Relaxed crystal structures

C2NSCl2F (P212121), relaxed in r2SCAN+D4:
{"group": "P2_12_12_1", "cell": {"a": 5.907, "b": 8.202, "c": 11.469}, "sites": [["C", "4a", 0.019, 0.0728, 0.0266], ["C", "4a", 0.181, 0.3434, 0.3476], ["N", "4a", 0.2006, 0.1091, -0.0019], ["S", "4a", 0.2529, 0.4743, 0.9355], ["Cl", "4a", 0.0025, 0.3865, 0.2284], ["Cl", "4a", 0.0519, 0.7273, 0.7999], ["F", "4a", 0.0815, 0.2289, 0.4136]]}

CN2S2Cl2 (Cmcm), relaxed in r2SCAN+D4:
{"group": "Cmcm", "cell": {"a": 6.598, "b": 9.991, "c": 8.369}, "sites": [["C", "4c", 0, 0.6335, 0.25], ["Cl", "4c", 0, 0.4636, 0.25], ["Cl", "4c", 0, 0.1319, 0.25], ["N", "8f", 0, 0.6987, 0.1113], ["S", "8f", 0, 0.8572, 0.128]]}

SCl4 (I-43m), relaxed in r2SCAN:
{"group": "I-43m", "cell": {"a": 10.379}, "sites": [["S", "8c", 0.1394, 0.1394, 0.1394], ["Cl", "8c", 0.8773, 0.8773, 0.8773], ["Cl", "24g", 0.1263, 0.1263, 0.3387]]}

SCl5F (P-43m), relaxed in r2SCAN+D4:
{"group": "P-43m", "cell": {"a": 9.312}, "sites": [["S", "4e", 0.1688, 0.1688, 0.1688], ["Cl", "4e", 0.8661, 0.8661, 0.8661], ["Cl", "12i", 0.1517, 0.1517, 0.3866], ["Cl", "4e", 0.7121, 0.7121, 0.7121], ["F", "4e", 0.607, 0.607, 0.607]]}

C2N2S2ClF3 (P-1), relaxed in r2SCAN+D4:
{"group": "P-1", "cell": {"a": 4.791, "b": 10.874, "c": 10.424, "alpha": 120.29, "beta": 51.33, "gamma": 90.97}, "sites": [["Cl", "2i", 0.0608, 0.2237, 0.2414], ["S", "2i", -0.2328, 0.158, 0.9985], ["S", "2i", -0.2112, 0.3757, 0.1121], ["N", "2i", -0.1275, 0.1294, 0.8065], ["N", "2i", -0.1655, 0.3836, 0.949], ["C", "2i", -0.115, 0.2533, 0.807], ["C", "2i", -0.0172, 0.2332, 0.6261], ["F", "2i", 0.3147, 0.0993, 0.4402], ["F", "2i", 1.0376, 0.3544, 0.6285], ["F", "2i", 0.6872, 0.2235, 0.6396]]}

SClF3 (P-43m), relaxed in r2SCAN+D4:
{"group": "P-43m", "cell": {"a": 7.573}, "sites": [["S", "4e", 0.1777, 0.1777, 0.1777], ["Cl", "4e", 0.8174, 0.8174, 0.8174], ["F", "12i", 0.1714, 0.1714, 0.3848]]}

SCl3F (I-42m), relaxed in r2SCAN+D4:
{"group": "I-42m", "cell": {"a": 9.112, "c": 12.131}, "sites": [["S", "8i", 0.152, 0.152, 0.1217], ["Cl", "8i", 0.8597, 0.8597, 0.8856], ["Cl", "16j", 0.3783, 0.139, 0.1209], ["F", "8i", 0.1348, 0.1348, 0.2509]]}

SCl4F2 (I-4), relaxed in r2SCAN+D4:
{"group": "I-4", "cell": {"a": 13.075, "c": 7.835}, "sites": [["S", "8g", 0.0668, 0.1513, 0.1856], ["Cl", "8g", 0.9425, 0.865, 0.8226], ["Cl", "8g", 0.2156, 0.1915, 0.1759], ["Cl", "8g", 1.0003, 0.2898, 0.1754], ["Cl", "8g", 0.9473, 0.7019, 0.662], ["F", "8g", 0.0606, 0.1337, 0.385], ["F", "8g", 0.9503, 0.591, 0.5438]]}

SCl6 (I-4), relaxed in r2SCAN+D4:
{"group": "I-4", "cell": {"a": 12.996, "c": 9.642}, "sites": [["S", "8g", 0.0578, 0.1546, 0.1562], ["Cl", "8g", 0.9453, 0.8684, 0.8668], ["Cl", "8g", 0.2061, 0.2078, 0.1475], ["Cl", "8g", -0.0186, 0.2912, 0.1335], ["Cl", "8g", 0.0477, 0.1367, 0.367], ["Cl", "8g", 0.9669, 0.7289, 0.6643], ["Cl", "8g", 1.0006, 0.6264, 0.5093]]}

SCl3F3 (I-4), relaxed in r2SCAN+D4:
{"group": "I-4", "cell": {"a": 13.685, "c": 7.459}, "sites": [["S", "8g", 0.09, 0.1042, 0.1806], ["Cl", "8g", 0.0945, 0.1153, 0.8203], ["F", "8g", 0.0854, 0.096, 0.39], ["F", "8g", 0.2037, 0.1097, 0.1753], ["F", "8g", 1.0766, 0.2176, 0.1801], ["Cl", "8g", 0.0881, 0.3059, 0.5853], ["Cl", "8g", 0.0961, 0.4146, 0.4043]]}

SCl3F3 (I-4), relaxed in r2SCAN+D4:
{"group": "I-4", "cell": {"a": 11.186, "c": 9.604}, "sites": [["S", "8g", 0.0434, 0.1779, 0.1524], ["Cl", "8g", 0.9496, 0.8326, 0.861], ["F", "8g", 0.1682, 0.2417, 0.1435], ["F", "8g", 0.9691, 0.2952, 0.133], ["Cl", "8g", 0.0347, 0.1718, 0.361], ["Cl", "8g", 1.0051, 0.699, 0.6571], ["F", "8g", 0.0503, 0.6117, 0.5219]]}

SCl3F3 (I-4), relaxed in r2SCAN+D4:
{"group": "I-4", "cell": {"a": 10.486, "c": 12.222}, "sites": [["S", "8g", 0.0417, 0.1746, 0.1144], ["Cl", "8g", 0.9532, 0.8142, 0.8914], ["F", "8g", 0.1724, 0.2461, 0.1165], ["F", "8g", 0.962, 0.3007, 0.1126], ["F", "8g", 0.0349, 0.1615, 0.2421], ["Cl", "8g", 0.9738, 0.757, 0.6521], ["Cl", "8g", -0.0178, 0.7487, 0.4882]]}

SCl3F3 (P1), relaxed in r2SCAN+D4:
{"group": "P1", "cell": {"a": 7.795, "b": 8.008, "c": 4.926, "alpha": 96.69, "beta": 85.35, "gamma": 79.99}, "sites": [["S", "1a", 0, 0, 0], ["F", "1a", 0.1534, -0.1407, 0.0639], ["F", "1a", 0.8464, 0.1408, -0.0646], ["F", "1a", 0.0106, 0.11, 0.2821], ["F", "1a", -0.137, 0.907, 0.1436], ["F", "1a", 0.1371, 0.0931, 0.8556], ["F", "1a", -0.0107, 0.89, 0.7173], ["S", "1a", 0.4712, 0.535, 0.2115], ["Cl", "1a", 0.6661, 0.5943, -0.0361], ["Cl", "1a", 0.4093, 0.3333, -0.0229], ["Cl", "1a", 0.4659, 0.0478, 0.3687], ["Cl", "1a", 0.5343, 0.8677, 0.6142], ["Cl", "1a", 0.1392, 0.465, 0.6127], ["Cl", "1a", 0.9609, 0.529, 0.3496]]}
